Relaxed structures: P63mc AlN(11-20) on F-43m BeS(110)

2 cells of AlN(11-20) on 3 of BeS(110), with [0001] along [001]; the film is strained by −2.1% and −4.0% in the plane and +2.4% along its normal. The learned potential PET-MAD placed the film on the substrate, for up to three pairs of terminations. DFT then relaxed up to 6 Å on each side of the interface, with the rest of the substrate held and the rest of the film rigid, and the same atoms of each slab alone.

The interface (48 Al, 33 Be, 48 N and 33 S atoms), relaxed in r2SCAN+rVV10:
162
Lattice="0 4.8647 0 -10.3196 0 0 0 0 50.4" pbc="T T F"
S -8.602 3.59 6.917
S -5.162 3.59 6.917
S -1.722 3.59 6.917
Be -6.882 4.526 7.408
Be -3.442 4.526 7.408
Be -0.002 4.526 7.408
S -10.318 1.22 8.724
S -6.878 1.22 8.724
S -3.438 1.22 8.724
Be -8.598 2.434 8.667
Be -5.158 2.434 8.667
Be -1.718 2.434 8.667
S -8.599 3.641 10.422
S -5.159 3.641 10.422
S -1.72 3.641 10.422
Be -6.879 4.861 10.453
Be -3.439 4.861 10.453
Be 0.001 4.861 10.453
S -6.88 1.216 12.146
S -3.44 1.216 12.146
S 0 1.216 12.146
Be -8.6 2.432 12.146
Be -5.16 2.432 12.146
Be -1.72 2.432 12.146
Be -6.88 0 13.866
Be -3.44 0 13.866
Be 0 0 13.866
S -8.6 3.648 13.866
S -5.16 3.648 13.866
S -1.72 3.648 13.866
S -6.88 1.216 15.586
S -3.44 1.216 15.586
S 0 1.216 15.586
Be -8.6 2.432 15.586
Be -5.16 2.432 15.586
Be -1.72 2.432 15.586
Be -6.88 0 17.306
Be -3.44 0 17.306
Be 0 0 17.306
S -8.6 3.648 17.306
S -5.16 3.648 17.306
S -1.72 3.648 17.306
S -6.88 1.216 19.026
S -3.44 1.216 19.026
S 0 1.216 19.026
Be -8.6 2.432 19.026
Be -5.16 2.432 19.026
Be -1.72 2.432 19.026
S -8.605 3.683 20.664
S -1.726 3.658 20.735
Be -6.854 4.855 20.746
Be -0.013 0 20.754
S -5.155 3.627 20.753
Be -3.457 4.861 20.763
Be -8.623 2.313 22.186
Be -1.697 2.328 22.337
S -6.922 1.235 22.445
S -10.314 1.159 22.513
S -3.416 1.224 22.497
Be -5.189 2.479 22.533
S -8.422 3.386 23.904
S -5.259 4.155 23.982
S -1.844 3.276 24.195
Be -7.188 0.102 24.328
Be -3.13 0.066 24.301
Be -10.252 2.863 24.627
N -2.96 0.404 25.948
N -7.917 0.474 25.929
Al -8.05 2.306 26.033
Al -2.972 2.23 26.093
N -9.833 2.831 26.181
Al -4.675 4.531 26.177
Al -9.624 4.668 26.194
N -4.63 2.753 26.306
Al -2.103 4.683 27.539
N -0.302 0.391 27.605
N -7.282 2.841 27.636
N -2.086 2.816 27.645
Al -7.212 4.707 27.639
N -5.488 0.363 27.701
Al -5.501 2.222 27.722
Al -0.361 2.257 27.696
N -8.076 0.39 29.212
N -2.882 0.371 29.187
Al -8.095 2.266 29.233
Al -2.936 2.252 29.223
Al -9.842 4.685 29.247
N -9.859 2.819 29.262
N -4.699 2.801 29.31
Al -4.657 4.662 29.262
N -5.492 0.375 30.837
N -0.331 0.382 30.825
Al -0.358 2.254 30.841
N -7.288 2.812 30.825
N -2.122 2.808 30.825
Al -7.258 4.685 30.822
Al -2.102 4.683 30.811
Al -5.518 2.243 30.855
N -8.072 0.377 32.419
N -2.912 0.377 32.419
Al -8.092 2.25 32.419
Al -2.932 2.25 32.419
N -9.859 2.811 32.419
N -4.699 2.811 32.419
Al -9.838 4.682 32.419
Al -4.678 4.682 32.419
N -5.492 0.377 34.007
N -0.332 0.377 34.007
Al -5.512 2.25 34.007
Al -0.352 2.25 34.007
N -7.279 2.811 34.007
N -2.119 2.811 34.007
Al -7.258 4.682 34.007
Al -2.099 4.682 34.007
N -8.072 0.377 35.594
N -2.912 0.377 35.594
Al -8.092 2.25 35.595
Al -2.932 2.25 35.595
N -9.859 2.811 35.595
N -4.699 2.811 35.595
Al -9.838 4.682 35.594
Al -4.678 4.682 35.594
N -5.492 0.377 37.182
N -0.332 0.377 37.182
Al -5.512 2.25 37.182
Al -0.352 2.25 37.182
N -7.279 2.811 37.182
N -2.119 2.811 37.182
Al -7.258 4.682 37.182
Al -2.099 4.682 37.182
N -8.073 0.379 38.764
N -2.913 0.379 38.764
Al -8.095 2.249 38.764
Al -2.935 2.249 38.764
N -9.859 2.811 38.765
N -4.699 2.811 38.765
Al -9.836 4.681 38.764
Al -4.676 4.681 38.764
Al -5.521 2.248 40.336
Al -0.361 2.248 40.336
Al -7.252 4.681 40.335
Al -2.092 4.681 40.335
N -5.484 0.375 40.356
N -0.324 0.375 40.356
N -7.288 2.808 40.356
N -2.128 2.808 40.356
N -8.07 0.386 41.932
N -2.911 0.386 41.932
N -9.863 2.818 41.933
N -4.703 2.818 41.933
Al -8.106 2.257 41.972
Al -2.946 2.257 41.972
Al -9.827 4.689 41.973
Al -4.667 4.689 41.973
Al -5.653 2.161 43.361
Al -0.493 2.161 43.361
Al -7.123 4.593 43.36
Al -1.963 4.593 43.36
N -5.473 0.399 43.535
N -0.313 0.399 43.535
N -7.302 2.83 43.534
N -2.143 2.83 43.534

The strained slab of P63mc AlN(11-20) alone (48 Al and 48 N atoms), relaxed in r2SCAN+rVV10:
96
Lattice="0 4.8647 0 -10.3196 0 0 0 0 30.72" pbc="T T F"
N -8.054 0.395 6.607
N -2.894 0.395 6.607
N -9.887 2.827 6.607
N -4.727 2.827 6.607
Al -8.231 2.16 6.778
Al -3.071 2.16 6.778
Al -9.709 4.593 6.778
Al -4.549 4.593 6.778
N -5.491 0.386 8.218
N -0.332 0.386 8.218
Al -5.53 2.257 8.175
Al -0.37 2.257 8.175
N -7.289 2.818 8.218
N -2.129 2.818 8.218
Al -7.251 4.689 8.175
Al -2.091 4.689 8.175
N -8.066 0.373 9.796
N -2.906 0.373 9.796
Al -8.104 2.247 9.812
Al -2.944 2.247 9.812
N -9.874 2.806 9.796
N -4.714 2.806 9.796
Al -9.836 4.679 9.812
Al -4.676 4.679 9.812
N -5.494 0.376 11.393
N -0.334 0.376 11.393
Al -5.518 2.248 11.388
Al -0.358 2.248 11.388
N -7.286 2.808 11.393
N -2.126 2.808 11.393
Al -7.261 4.681 11.388
Al -2.101 4.681 11.388
N -8.076 0.375 12.978
N -2.916 0.375 12.978
Al -8.096 2.247 12.979
Al -2.936 2.247 12.979
N -9.863 2.808 12.979
N -4.703 2.808 12.979
Al -9.842 4.679 12.979
Al -4.683 4.679 12.979
N -5.496 0.375 14.566
N -0.336 0.375 14.566
Al -5.516 2.247 14.566
Al -0.356 2.247 14.566
N -7.283 2.808 14.566
N -2.123 2.808 14.566
Al -7.262 4.679 14.566
Al -2.103 4.679 14.566
N -8.076 0.375 16.154
N -2.916 0.375 16.154
Al -8.096 2.247 16.154
Al -2.936 2.247 16.154
N -9.863 2.808 16.154
N -4.703 2.808 16.154
Al -9.842 4.679 16.154
Al -4.683 4.679 16.154
N -5.496 0.375 17.741
N -0.336 0.375 17.741
Al -5.516 2.247 17.742
Al -0.356 2.247 17.742
N -7.283 2.808 17.742
N -2.123 2.808 17.742
Al -7.262 4.679 17.741
Al -2.103 4.679 17.741
N -8.077 0.376 19.324
N -2.917 0.376 19.324
Al -8.099 2.246 19.324
Al -2.939 2.246 19.324
N -9.863 2.808 19.325
N -4.703 2.808 19.325
Al -9.84 4.679 19.324
Al -4.681 4.679 19.324
N -5.488 0.372 20.916
N -0.329 0.372 20.916
Al -5.525 2.245 20.895
Al -0.365 2.245 20.895
N -7.292 2.805 20.916
N -2.133 2.805 20.916
Al -7.256 4.678 20.895
Al -2.096 4.678 20.895
N -8.075 0.384 22.491
N -2.915 0.384 22.491
Al -8.11 2.254 22.531
Al -2.95 2.254 22.531
N -9.867 2.815 22.493
N -4.707 2.815 22.493
Al -9.831 4.686 22.532
Al -4.671 4.686 22.532
Al -5.657 2.158 23.92
Al -0.497 2.158 23.92
Al -7.127 4.59 23.92
Al -1.967 4.59 23.92
N -5.477 0.396 24.094
N -0.317 0.396 24.094
N -7.306 2.828 24.093
N -2.147 2.828 24.093
